Relaxed structures: Fm-3m Pt(100) on P-421m AgYTe2(001)

13 cells of Pt(100) on 2 of AgYTe2(001), with [05-1] along [110]; the film is strained by +0.4% and +0.4% in the plane and −0.6% along its normal. The learned potential PET-MAD placed the film on the substrate, for up to three pairs of terminations. DFT then relaxed up to 6 Å on each side of the interface, with the rest of the substrate held and the rest of the film rigid, and the same atoms of each slab alone.

The interface (Ag20Pt78Te40Y20), relaxed in r2SCAN+rVV10:
158
Lattice="7.1244 7.1244 0 -7.1244 7.1244 0 0 0 46.08" pbc="T T F"
Te -2.014 5.587 6.658
Te 5.11 5.587 6.658
Te -5.106 8.677 6.659
Te 2.019 8.677 6.659
Y -0.002 3.567 7.518
Y -0.002 10.691 7.518
Ag 0.001 0.004 8.019
Ag -3.565 3.57 8.012
Ag 3.559 3.57 8.012
Ag 0.001 7.128 8.019
Y -3.561 7.126 8.823
Y 3.564 7.126 8.823
Te -1.515 2.054 9.488
Te 1.514 5.077 9.489
Te -1.515 9.178 9.488
Te 1.514 12.202 9.489
Te -2.12 5.682 11.355
Te 5.004 5.682 11.355
Te -5.004 8.566 11.355
Te 2.12 8.566 11.355
Y 0 3.562 11.741
Y 0 10.687 11.741
Ag 0 0 12.679
Ag -3.562 3.562 12.679
Ag 3.562 3.562 12.679
Ag 0 7.124 12.679
Y -3.562 7.124 13.616
Y 3.562 7.124 13.616
Te -1.442 2.12 14.003
Te 1.442 5.004 14.003
Te -1.442 9.245 14.003
Te 1.442 12.129 14.003
Te -2.12 5.682 15.989
Te 5.004 5.682 15.989
Te -5.004 8.566 15.989
Te 2.12 8.566 15.989
Y 0 3.562 16.375
Y 0 10.687 16.375
Ag 0 0 17.313
Ag -3.562 3.562 17.313
Ag 3.562 3.562 17.313
Ag 0 7.124 17.313
Y -3.562 7.124 18.25
Y 3.562 7.124 18.25
Te -1.442 2.12 18.636
Te 1.442 5.004 18.636
Te -1.442 9.245 18.636
Te 1.442 12.129 18.636
Te -2.12 5.682 20.622
Te 5.004 5.682 20.622
Te -5.004 8.566 20.622
Te 2.12 8.566 20.622
Y 0 3.562 21.009
Y 0 10.687 21.009
Ag 0 0 21.946
Ag -3.562 3.562 21.946
Ag 3.562 3.562 21.946
Ag 0 7.124 21.946
Y -3.562 7.124 22.884
Y 3.562 7.124 22.884
Te -1.488 2.14 23.186
Te 1.487 12.127 23.17
Te 1.475 4.95 23.29
Te -1.448 9.265 23.301
Te 5.33 5.933 25.095
Te -2.083 5.707 25.191
Ag 3.588 10.532 25.345
Te -5.302 8.21 25.353
Te 2.025 8.297 25.422
Y -0.077 3.474 25.485
Y 0.179 10.754 25.495
Ag 0.055 13.842 27.182
Ag 2.263 2.864 27.361
Te -2.027 10.452 27.433
Y 3.392 6.136 27.488
Y -3.068 7.46 27.559
Ag 0.192 8.302 27.606
Te 0.431 5.283 27.913
Te -1.686 2.042 27.986
Te 2.028 11.45 28.031
Pt -1.202 6.485 29.589
Pt -1.696 9.138 29.642
Pt -2.241 12 29.602
Pt 0.031 0.987 29.654
Pt 2.197 4.273 29.653
Pt -3.895 5.973 29.693
Pt 1.612 7.066 29.69
Pt 4.282 7.524 29.661
Pt -4.455 8.647 29.731
Pt 3.751 10.311 29.698
Pt 0.385 12.566 29.679
Pt -0.62 3.728 29.758
Pt 0.988 9.754 29.771
Pt -3.359 10.322 31.642
Pt -1.722 2.107 31.694
Pt 1.027 2.642 31.723
Pt -2.267 4.847 31.723
Pt 0.477 5.37 31.69
Pt 3.245 5.927 31.664
Pt 5.965 6.463 31.66
Pt -5.58 7.036 31.689
Pt -2.797 7.544 31.653
Pt -0.09 8.132 31.681
Pt 2.656 8.638 31.705
Pt -0.636 10.865 31.701
Pt 2.124 11.402 31.712
Pt -0.087 0.99 33.642
Pt 2.136 4.284 33.635
Pt -3.915 5.931 33.642
Pt -1.171 6.489 33.638
Pt 1.571 7.007 33.634
Pt 4.317 7.562 33.631
Pt -4.453 8.664 33.629
Pt -1.735 9.217 33.627
Pt 3.755 10.3 33.644
Pt -2.263 11.95 33.629
Pt 0.477 12.502 33.644
Pt -0.619 3.748 33.661
Pt 1.011 9.745 33.655
Pt -1.719 2.087 35.572
Pt 1.022 2.635 35.572
Pt -2.267 4.827 35.572
Pt 0.474 5.375 35.572
Pt 3.214 5.924 35.572
Pt 5.954 6.472 35.572
Pt -5.555 7.02 35.572
Pt -2.815 7.568 35.572
Pt -0.074 8.116 35.572
Pt 2.666 8.664 35.572
Pt -3.363 10.308 35.572
Pt -0.622 10.856 35.572
Pt 2.118 11.404 35.572
Pt -0.074 0.991 37.52
Pt -0.622 3.731 37.52
Pt 2.119 4.279 37.52
Pt -3.91 5.923 37.52
Pt -1.17 6.471 37.52
Pt 1.571 7.019 37.52
Pt 4.311 7.567 37.52
Pt -4.458 8.663 37.52
Pt -1.718 9.211 37.52
Pt 1.023 9.759 37.52
Pt 3.763 10.307 37.52
Pt -2.266 11.951 37.52
Pt 0.474 12.499 37.52
Pt -1.718 2.089 39.419
Pt 1.022 2.637 39.419
Pt -2.266 4.829 39.419
Pt 0.474 5.377 39.419
Pt 3.215 5.925 39.419
Pt 5.955 6.473 39.419
Pt -5.554 7.021 39.419
Pt -2.814 7.569 39.419
Pt -0.074 8.117 39.419
Pt 2.667 8.665 39.419
Pt -3.362 10.309 39.419
Pt -0.622 10.858 39.419
Pt 2.118 11.406 39.419

The strained slab of Fm-3m Pt(100) alone (Pt78), relaxed in r2SCAN+rVV10:
78
Lattice="7.1244 7.1244 0 -7.1244 7.1244 0 0 0 23.04" pbc="T T F"
Pt -0.067 0.996 6.722
Pt -0.615 3.736 6.722
Pt 2.125 4.284 6.722
Pt -3.903 5.928 6.722
Pt -1.163 6.476 6.722
Pt 1.577 7.024 6.722
Pt 4.317 7.571 6.722
Pt -4.451 8.668 6.722
Pt -1.712 9.216 6.722
Pt 1.029 9.764 6.722
Pt 3.769 10.312 6.722
Pt -2.26 11.957 6.722
Pt 0.481 12.505 6.722
Pt -1.712 2.091 8.617
Pt 1.028 2.639 8.617
Pt -2.26 4.831 8.617
Pt 0.48 5.379 8.617
Pt 3.22 5.927 8.618
Pt 5.961 6.475 8.618
Pt -5.548 7.023 8.617
Pt -2.808 7.571 8.618
Pt -0.068 8.12 8.617
Pt 2.672 8.668 8.617
Pt -3.356 10.312 8.618
Pt -0.616 10.86 8.617
Pt 2.124 11.408 8.617
Pt -0.068 0.994 10.551
Pt -0.617 3.734 10.551
Pt 2.124 4.282 10.551
Pt -3.904 5.926 10.551
Pt -1.164 6.474 10.551
Pt 1.576 7.022 10.551
Pt 4.316 7.571 10.551
Pt -4.453 8.666 10.551
Pt -1.712 9.214 10.551
Pt 1.028 9.763 10.551
Pt 3.768 10.31 10.551
Pt -2.261 11.955 10.551
Pt 0.48 12.503 10.551
Pt -1.712 2.09 12.492
Pt 1.028 2.638 12.492
Pt -2.26 4.83 12.492
Pt 0.48 5.378 12.492
Pt 3.22 5.926 12.492
Pt 5.96 6.474 12.492
Pt -5.549 7.022 12.492
Pt -2.808 7.57 12.492
Pt -0.068 8.118 12.492
Pt 2.672 8.666 12.492
Pt -3.357 10.31 12.492
Pt -0.616 10.858 12.492
Pt 2.124 11.406 12.492
Pt -0.067 0.993 14.439
Pt -0.615 3.733 14.439
Pt 2.125 4.281 14.439
Pt -3.904 5.925 14.439
Pt -1.163 6.473 14.439
Pt 1.577 7.021 14.439
Pt 4.317 7.569 14.439
Pt -4.452 8.665 14.439
Pt -1.712 9.213 14.439
Pt 1.029 9.761 14.439
Pt 3.769 10.309 14.439
Pt -2.26 11.953 14.439
Pt 0.481 12.502 14.439
Pt -1.712 2.091 16.339
Pt 1.029 2.639 16.339
Pt -2.26 4.831 16.339
Pt 0.48 5.379 16.339
Pt 3.221 5.927 16.339
Pt 5.961 6.475 16.339
Pt -5.548 7.023 16.339
Pt -2.808 7.572 16.339
Pt -0.068 8.12 16.339
Pt 2.673 8.668 16.339
Pt -3.356 10.312 16.339
Pt -0.616 10.86 16.339
Pt 2.125 11.408 16.339
